Relaxed surfaces of WK3N3 (C2/m)

Miller indices refer to the conventional cell with roughly a = 7.3 Å, b = 11.3 Å, c = 6.7 Å, beta = 102.0°. A slab's termination, or an adsorbate's site, needn't be the most stable one. Unless it was free, the lattice is the bulk crystal's, which may come from another functional.

A (110) slab (12 K, 12 N and 4 W atoms), relaxed in r2SCAN:
28
Lattice="6.838 0 0 0.6765 6.8173 0 0 0 26.6612" pbc="T T F"
K 3.109 1.194 7.728
N 5.86 6.401 8.039
K 7.23 4.073 8.736
W 5.956 0.596 9.307
N 5.226 2.277 9.334
K 4.109 4.817 9.325
N 1.077 0.399 9.592
N 6.4 6.516 11.028
N 2.008 4.478 11.171
W 1.476 6.228 11.247
K 3.352 1.978 11.462
K 6.761 2.616 11.976
N 1.479 0.204 12.743
K 4.588 5.519 12.672
N 4.683 2.839 13.918
K 2.25 4.341 13.989
K 6.239 0.427 14.685
K 2.81 1.065 15.199
W 5.362 3.632 15.414
N 4.83 5.382 15.491
N 0.438 3.344 15.633
N 5.084 2.644 17.07
N 0.935 0.766 17.327
K 2.729 5.043 17.337
W 7.044 2.447 17.354
K 6.446 5.787 17.925
N 0.978 3.459 18.622
K 3.052 1.849 18.933
